Relaxed structures from a DFT study of Te on As's site at the As core of the 90° Shockley partial in GaAs (F-43m)

They can include metastable forms and reference structures, such as a clean host or a free molecule. Learned potentials proposed many of the starting structures, and made any amorphous part.

The defect in the dipole's cell (As287Ga288Te, net moment 1 μB), relaxed in r2SCAN:
576
Lattice="19.6274 -19.6999 0.0151 21.968 19.6999 -0.0305 0 0 16.0337" pbc="T T T"
As 20.435 -16.825 0.019
Ga 22.724 -15.996 0.017
As 15.683 -13.522 0.018
As 22.619 -13.543 0.01
Ga 18.003 -12.705 0.018
As 10.981 -10.262 0.026
As 17.967 -10.246 0.011
Ga 20.286 -9.431 0.007
As 20.316 -6.974 0.004
Ga 29.45 -6.264 0.01
Ga 22.632 -6.152 -0.002
Ga 8.597 -6.125 0.02
Ga 15.698 -6.142 0.002
As 29.495 -3.849 -0.001
As 36.21 -3.758 0.002
As 8.507 -3.664 0.022
As 15.822 -3.684 -0.003
As 22.748 -3.695 -0.005
Ga 3.815 -2.871 0.019
Ga 18.182 -2.868 -0.001
As 18.519 -0.423 -0.002
As 38.204 -0.426 -0.008
Ga 1.127 0.42 0.026
As 21.142 2.872 -0.009
As 35.446 2.861 0.003
As 14.357 3.003 -0.008
Ga 23.48 3.702 -0.012
Ga 37.762 3.722 -0.002
Ga 16.643 3.757 -0.005
As 30.607 6.081 0.018
As 16.709 6.192 0
As 23.585 6.159 -0.007
Ga 32.94 6.943 0.006
Ga 19.005 6.997 -0.007
Ga 25.919 6.966 -0.003
As 19.022 9.444 -0.001
As 25.95 9.431 -0.003
Ga 14.423 10.224 0.017
Ga 21.321 10.266 -0.008
Ga 28.276 10.251 0.008
As 21.281 12.722 -0.008
As 28.248 12.719 -0.004
Ga 16.669 13.49 -0.002
Ga 23.585 13.541 -0.01
As 23.478 15.998 -0.015
Ga 18.84 16.81 -0.006
Ga 31.753 -2.978 0.099
As 31.368 -0.617 0.092
As 3.47 -0.417 0.076
Ga 7.906 0.412 0.068
Ga 30.603 3.583 0.05
As 14.386 12.664 0.05
Ga 13.89 0.621 0.257
Ga 11.634 0.617 1.319
Ga 12.174 -6.059 1.948
As 12.235 -3.573 1.86
Ga 24.301 0.42 1.932
As 10.97 2.936 1.9
Ga 8.704 7.014 1.947
As 16.988 -16.806 2.026
Ga 19.291 -15.981 2.025
As 19.173 -13.529 2.018
As 26.046 -13.505 1.99
Ga 14.472 -12.746 2.025
Ga 21.476 -12.712 2.013
As 14.465 -10.262 2.014
As 21.434 -10.259 2.009
As 28.304 -10.258 1.985
Ga 30.616 -9.506 1.998
Ga 9.816 -9.4 2.031
Ga 16.798 -9.432 2.018
Ga 23.734 -9.435 2.006
As 30.596 -7.086 1.997
As 16.835 -6.964 2.02
As 23.753 -6.986 2.004
As 9.827 -6.906 2.019
Ga 19.171 -6.152 2.011
Ga 26.056 -6.18 1.995
As 5.027 -3.675 2.031
As 19.295 -3.692 2.015
As 26.139 -3.729 1.99
Ga 35.093 -3.039 2.041
Ga 21.632 -2.859 1.998
Ga 28.439 -2.937 1.981
Ga 14.674 -2.816 1.981
As 28.696 -0.482 1.975
As 21.945 -0.41 1.987
Te 34.571 -0.445 2.017
Ga 17.485 0.423 2.023
Ga 39.306 0.445 1.989
As 4.241 2.873 2.006
As 17.715 2.876 2
As 24.637 2.867 1.983
Ga 34.162 3.549 2.03
Ga 20.022 3.703 1.997
Ga 27.02 3.653 1.984
Ga 6.493 3.758 1.965
Ga 13.214 3.826 1.971
As 27.091 6.127 1.994
As 34.109 6.059 2.006
As 13.27 6.243 1.998
As 20.128 6.158 1.998
Ga 29.443 6.925 2.027
Ga 15.574 6.995 2.004
Ga 22.439 6.986 1.997
As 15.577 9.431 2.014
As 22.473 9.445 1.998
As 29.464 9.418 2.01
Ga 17.868 10.25 2.002
Ga 24.789 10.267 1.998
As 17.828 12.698 2.003
As 24.762 12.729 1.997
Ga 20.116 13.527 1.997
Ga 27.08 13.562 2.002
As 20.009 15.981 1.99
Ga 22.291 16.816 1.987
As 21.99 19.276 1.99
Ga 32.861 -6.233 2.075
As 32.806 -3.795 2.139
Ga 7.346 -2.802 2.066
As 15.189 -0.402 2.061
Ga 4.652 0.428 2.069
As 31.728 2.727 2.098
As 7.037 -0.346 2.206
Ga 31.047 0.324 2.282
As 11.754 -0.365 3.652
Ga 11.178 -2.76 3.918
Ga 27.592 0.391 3.92
Ga 9.861 3.809 3.931
As 9.849 6.237 3.944
As 20.443 -16.821 4.03
Ga 22.732 -15.989 4.026
As 15.693 -13.522 4.026
As 22.62 -13.54 4.018
Ga 18.011 -12.705 4.022
Ga 24.91 -12.717 4.009
As 10.98 -10.271 4.028
As 24.864 -10.273 4.007
As 17.974 -10.249 4.018
Ga 27.159 -9.474 3.994
Ga 13.301 -9.393 4.009
Ga 20.29 -9.434 4.014
As 20.32 -6.979 4.011
As 27.153 -7.044 3.998
As 13.319 -6.902 3.987
Ga 29.462 -6.327 3.998
Ga 22.632 -6.153 4.006
Ga 15.675 -6.112 4.022
Ga 8.671 -6.014 4.029
As 29.452 -3.917 3.972
As 36.252 -3.763 4.045
As 22.744 -3.699 4.002
As 15.769 -3.644 4.031
As 8.696 -3.504 4.034
Ga 3.79 -2.882 4.024
Ga 25.059 -2.881 3.992
Ga 18.15 -2.85 4.016
As 3.461 -0.424 4.025
As 25.297 -0.427 3.986
As 38.259 -0.421 4.008
Ga 1.142 0.427 4.011
Ga 20.847 0.425 4.017
Ga 35.97 0.455 4.03
As 28.147 2.811 4.015
As 14.288 2.879 3.958
As 21.15 2.874 3.999
As 35.467 2.871 4.03
As 7.577 2.996 3.992
Ga 16.585 3.694 3.999
Ga 23.488 3.702 3.988
Ga 37.78 3.727 4.002
As 16.682 6.148 4.005
As 23.596 6.164 3.995
Ga 32.94 6.932 4.01
Ga 12.141 7.023 4.001
Ga 18.983 6.968 4.001
Ga 25.93 6.982 3.992
As 12.131 9.447 4.004
As 19.01 9.421 4.002
As 25.97 9.454 3.998
Ga 14.433 10.225 4.018
Ga 21.31 10.252 4.002
Ga 28.302 10.291 4.004
As 14.408 12.659 4.037
As 21.273 12.708 4.001
As 28.306 12.778 3.999
Ga 16.688 13.488 4.018
Ga 23.575 13.53 3.999
As 23.461 15.986 3.995
Ga 18.876 16.813 4.002
As 18.498 -0.405 4.069
Ga 14.055 0.411 4.052
Ga 30.586 3.572 4.091
As 30.6 6.071 4.056
Ga 31.663 -3.025 4.187
Ga 8.066 0.61 4.279
As 31.174 -0.625 4.683
Ga 10.319 0.608 5.344
As 28.873 -0.619 5.736
As 10.945 2.928 5.912
As 16.982 -16.816 6.043
Ga 19.287 -15.985 6.038
As 19.17 -13.531 6.03
As 26.047 -13.5 6.026
Ga 14.51 -12.699 6.028
Ga 21.475 -12.715 6.025
As 21.433 -10.26 6.02
As 28.31 -10.254 5.998
As 14.483 -10.232 6.012
Ga 30.612 -9.475 6.022
Ga 9.816 -9.402 6.03
Ga 16.814 -9.421 6.02
Ga 23.735 -9.437 6.009
As 16.847 -6.962 6.013
As 23.754 -6.989 6.01
As 30.605 -7.047 6.024
As 9.826 -6.908 6.03
Ga 19.18 -6.15 6.014
Ga 26.061 -6.196 6.004
Ga 12.17 -6.059 6.01
As 26.13 -3.751 6
As 5.003 -3.703 6.021
As 19.302 -3.695 6.009
As 12.223 -3.568 6.007
Ga 28.435 -3.019 5.962
Ga 21.638 -2.864 6.007
Ga 35.088 -2.929 6.023
Ga 7.312 -2.824 6.019
As 34.848 -0.463 5.958
As 21.949 -0.415 6.018
Ga 24.264 0.44 6
Ga 39.351 0.437 6.01
As 4.238 2.883 6.019
As 17.695 2.871 6.008
As 24.616 2.882 6.002
Ga 13.236 3.724 5.971
Ga 20.015 3.693 6.001
Ga 26.98 3.696 5.986
Ga 34.254 3.689 6.048
Ga 6.502 3.762 6.022
As 13.259 6.169 5.989
As 20.123 6.152 6.005
As 27.077 6.158 6.006
As 34.159 6.153 6.017
Ga 8.711 7.01 5.964
Ga 15.555 6.974 6.007
Ga 22.437 6.977 6
Ga 29.425 6.959 6.03
As 15.571 9.416 6.019
As 22.469 9.436 6.005
As 29.457 9.441 6.015
Ga 17.869 10.227 6.008
Ga 24.786 10.253 6.003
As 17.84 12.672 6.01
As 24.753 12.714 6.002
Ga 20.122 13.526 6.009
Ga 27.069 13.54 5.998
As 20.022 15.981 6.009
Ga 22.304 16.821 6.008
As 22.048 19.286 6.011
Ga 32.901 -6.274 6.067
As 32.87 -3.842 6.119
Ga 14.634 -2.786 6.057
As 6.773 -0.408 6.101
Ga 4.486 0.426 6.057
Ga 17.319 0.427 6.07
As 31.926 2.815 6.119
As 14.924 -0.335 6.197
Ga 32.584 0.429 6.381
As 10.194 -0.394 7.659
Ga 10.819 -2.786 7.919
As 25.482 -0.418 7.924
Ga 27.88 0.413 7.861
Ga 35.939 0.38 7.943
Ga 9.874 3.778 7.93
As 20.447 -16.821 8.044
Ga 22.732 -15.988 8.038
As 15.683 -13.528 8.036
As 22.629 -13.533 8.029
Ga 18.003 -12.706 8.035
Ga 24.91 -12.673 8.018
As 10.979 -10.254 8.04
As 17.969 -10.246 8.029
As 24.88 -10.231 8.015
Ga 13.31 -9.417 8.019
Ga 20.288 -9.43 8.024
Ga 27.184 -9.431 8.002
As 20.32 -6.972 8.022
As 27.201 -6.986 8.009
As 13.349 -6.943 7.995
Ga 29.507 -6.197 8.022
Ga 8.596 -6.124 8.036
Ga 15.697 -6.14 8.02
Ga 22.638 -6.149 8.015
As 36.234 -3.788 8.009
As 8.505 -3.663 8.039
As 15.821 -3.683 8.015
As 22.757 -3.69 8.011
As 29.562 -3.743 8.009
Ga 3.82 -2.873 8.042
Ga 18.18 -2.867 8.019
Ga 25.079 -2.861 7.997
As 18.515 -0.421 8.02
As 38.249 -0.432 8.002
Ga 20.838 0.428 8.006
As 35.457 2.823 8.036
As 7.63 2.885 8.004
As 21.139 2.876 8.01
As 28.186 2.853 7.964
As 14.357 3.002 8.008
Ga 23.475 3.708 8.006
Ga 37.764 3.714 8.022
Ga 16.642 3.759 8.011
As 30.602 6.102 8.03
As 9.842 6.209 7.963
As 16.708 6.194 8.013
As 23.582 6.164 8.011
Ga 12.14 6.986 7.99
Ga 19.005 6.996 8.011
Ga 25.916 6.971 8.014
Ga 32.939 6.955 8.017
As 12.134 9.415 7.997
As 19.022 9.442 8.017
As 25.948 9.434 8.014
Ga 14.431 10.211 8.028
Ga 21.322 10.263 8.012
Ga 28.274 10.254 8.021
As 21.284 12.718 8.014
As 28.247 12.721 8.011
Ga 16.688 13.471 8.007
Ga 23.588 13.538 8.011
As 23.484 15.994 8.011
Ga 18.857 16.803 8.01
As 3.49 -0.417 8.108
Ga 1.157 0.425 8.071
Ga 7.904 0.413 8.086
Ga 30.595 3.615 8.065
As 14.404 12.647 8.06
Ga 31.876 -3.014 8.183
Ga 13.888 0.621 8.274
As 32.443 -0.625 8.668
Ga 11.633 0.616 9.335
As 34.703 -0.614 9.799
As 12.234 -3.571 9.877
As 28.761 -0.471 9.921
Ga 24.329 0.425 9.95
As 10.97 2.935 9.916
As 16.993 -16.816 10.044
Ga 19.293 -15.981 10.045
As 19.173 -13.529 10.036
As 26.047 -13.502 10.008
Ga 14.469 -12.745 10.039
Ga 21.477 -12.709 10.03
As 14.464 -10.261 10.03
As 21.439 -10.255 10.025
As 28.305 -10.256 10.003
Ga 30.614 -9.504 10.011
Ga 9.815 -9.394 10.047
Ga 16.798 -9.432 10.034
Ga 23.741 -9.428 10.022
As 30.601 -7.081 10.014
As 16.836 -6.963 10.037
As 23.766 -6.977 10.017
As 9.826 -6.901 10.035
Ga 19.172 -6.15 10.027
Ga 26.071 -6.168 10.01
Ga 12.173 -6.056 9.965
As 19.299 -3.69 10.031
As 26.161 -3.713 10.002
Ga 35.103 -3.031 10.025
Ga 21.638 -2.856 10.014
Ga 28.469 -2.928 10.01
Ga 14.673 -2.815 9.999
As 21.965 -0.408 9.998
Ga 17.483 0.426 10.043
Ga 39.291 0.431 10.019
As 4.245 2.873 10.027
As 17.713 2.88 10.017
As 24.639 2.872 9.997
Ga 34.15 3.568 10.024
Ga 20.021 3.706 10.018
Ga 27.019 3.657 10.006
Ga 6.495 3.76 9.984
Ga 13.214 3.824 9.987
As 27.091 6.132 10.01
As 34.101 6.072 10.014
As 13.271 6.24 10.014
As 20.127 6.161 10.018
Ga 29.437 6.94 10.043
Ga 8.704 7.016 9.963
Ga 15.576 6.991 10.02
Ga 22.439 6.987 10.018
As 15.58 9.424 10.031
As 22.472 9.445 10.019
As 29.462 9.429 10.025
Ga 17.87 10.247 10.023
Ga 24.789 10.266 10.019
As 17.829 12.694 10.026
As 24.762 12.728 10.019
Ga 20.116 13.525 10.018
Ga 27.081 13.56 10.022
As 20.008 15.979 10.016
Ga 22.289 16.815 10.01
As 21.982 19.274 10.018
Ga 32.889 -6.308 10.106
As 5.029 -3.677 10.053
Ga 7.348 -2.803 10.086
As 15.188 -0.4 10.079
Ga 4.661 0.428 10.098
As 31.703 2.772 10.113
As 32.857 -3.885 10.202
As 7.043 -0.347 10.228
Ga 31.019 0.389 10.358
As 11.754 -0.365 11.669
Ga 11.179 -2.759 11.936
Ga 27.673 0.373 11.933
Ga 35.699 0.411 11.944
Ga 9.861 3.807 11.948
As 20.444 -16.823 12.048
Ga 22.733 -15.989 12.044
As 15.677 -13.542 12.038
As 22.619 -13.541 12.035
Ga 17.998 -12.716 12.036
Ga 24.909 -12.717 12.026
As 10.98 -10.262 12.044
As 17.969 -10.257 12.033
As 24.863 -10.273 12.023
Ga 27.158 -9.472 12.011
Ga 13.302 -9.389 12.025
Ga 20.287 -9.438 12.028
As 20.321 -6.981 12.025
As 27.153 -7.04 12.015
As 13.321 -6.899 12.003
Ga 29.462 -6.322 12.015
Ga 22.634 -6.151 12.019
Ga 15.676 -6.11 12.038
Ga 8.672 -6.015 12.048
As 29.459 -3.91 12
As 22.753 -3.697 12.013
As 15.771 -3.643 12.047
Ga 3.788 -2.883 12.045
Ga 25.07 -2.873 12.006
Ga 18.153 -2.848 12.031
As 3.454 -0.426 12.047
As 25.35 -0.423 11.989
As 38.089 -0.426 11.958
Ga 1.13 0.423 12.035
Ga 20.858 0.424 12.029
As 28.155 2.813 12.029
As 14.288 2.879 11.976
As 21.154 2.874 12.015
As 35.418 2.857 12.015
As 7.579 2.994 12.01
Ga 16.584 3.695 12.017
Ga 23.493 3.699 12.009
Ga 37.753 3.699 12.004
As 16.681 6.149 12.025
As 9.848 6.234 11.959
As 23.598 6.162 12.014
Ga 32.938 6.945 12.024
Ga 12.139 7.019 12.016
Ga 18.982 6.971 12.022
Ga 25.933 6.978 12.015
As 12.128 9.442 12.017
As 19.008 9.424 12.025
As 25.971 9.45 12.017
Ga 14.437 10.199 12.043
Ga 21.308 10.253 12.023
Ga 28.302 10.29 12.025
As 21.269 12.71 12.024
As 28.307 12.777 12.019
Ga 16.678 13.493 12.036
Ga 23.573 13.53 12.019
As 23.458 15.985 12.017
Ga 18.844 16.82 12.01
As 36.225 -3.757 12.059
As 8.698 -3.505 12.053
As 18.505 -0.403 12.082
Ga 14.054 0.411 12.069
Ga 30.572 3.613 12.115
As 30.595 6.099 12.071
As 14.414 12.624 12.078
Ga 31.678 -3.027 12.184
Ga 8.07 0.609 12.3
As 31.191 -0.623 12.6
Ga 10.321 0.608 13.363
As 28.888 -0.625 13.798
As 10.946 2.929 13.929
As 16.962 -16.821 14.046
Ga 19.273 -15.994 14.047
As 19.16 -13.539 14.044
As 26.044 -13.504 14.042
Ga 14.508 -12.698 14.041
Ga 21.467 -12.721 14.04
As 21.427 -10.266 14.035
As 28.304 -10.263 14.014
As 14.484 -10.231 14.027
Ga 30.606 -9.484 14.035
Ga 16.814 -9.422 14.034
Ga 23.728 -9.441 14.025
As 30.587 -7.062 14.043
As 16.849 -6.962 14.028
As 23.746 -6.992 14.025
As 9.827 -6.91 14.049
Ga 19.181 -6.15 14.028
Ga 26.051 -6.196 14.019
Ga 12.171 -6.059 14.028
As 5.004 -3.704 14.038
As 19.305 -3.695 14.022
As 26.122 -3.749 14.017
As 12.225 -3.569 14.024
Ga 28.432 -3.029 14.002
Ga 21.642 -2.864 14.02
Ga 35.043 -2.936 14.043
Ga 7.312 -2.825 14.036
As 34.766 -0.476 13.986
As 21.964 -0.417 14.024
Ga 24.287 0.429 14.01
Ga 39.241 0.422 13.983
As 4.238 2.88 14.035
As 17.696 2.87 14.025
As 24.624 2.875 14.019
Ga 13.236 3.725 13.988
Ga 20.017 3.691 14.018
Ga 26.991 3.68 14.014
Ga 34.225 3.701 14.041
Ga 6.501 3.759 14.039
As 27.082 6.147 14.025
As 13.258 6.17 14.006
As 20.124 6.151 14.022
As 34.157 6.161 14.028
Ga 8.708 7.004 13.979
Ga 15.556 6.971 14.031
Ga 22.439 6.975 14.018
As 15.57 9.412 14.049
As 22.47 9.434 14.022
As 29.458 9.439 14.037
Ga 17.863 10.237 14.03
Ga 24.787 10.251 14.021
As 17.827 12.686 14.035
As 24.753 12.712 14.019
Ga 20.11 13.535 14.025
Ga 27.069 13.538 14.017
As 20.001 15.994 14.02
Ga 22.286 16.825 14.018
As 21.975 19.285 14.004
Ga 9.817 -9.404 14.051
Ga 32.88 -6.281 14.083
As 32.833 -3.857 14.138
Ga 14.635 -2.786 14.074
As 6.772 -0.409 14.118
Ga 4.486 0.424 14.072
Ga 17.322 0.427 14.084
As 31.913 2.829 14.105
Ga 29.427 6.958 14.059
As 14.927 -0.334 14.212
Ga 32.518 0.434 14.338
As 10.196 -0.394 15.676
Ga 10.82 -2.787 15.936
Ga 27.877 0.379 15.897
Ga 35.905 0.434 15.935
Ga 9.874 3.779 15.947
Ga 24.898 -12.688 16.034
As 24.86 -10.252 16.032
Ga 27.161 -9.463 16.018
Ga 13.311 -9.42 16.036
As 27.155 -7.03 16.026
As 13.35 -6.945 16.011
Ga 25.066 -2.861 16.017
As 25.461 -0.423 15.959
Ga 20.844 0.424 16.014
As 28.192 2.83 15.992
As 7.63 2.885 16.02
As 9.841 6.209 15.979
Ga 12.14 6.987 16.007
As 12.13 9.416 16.013
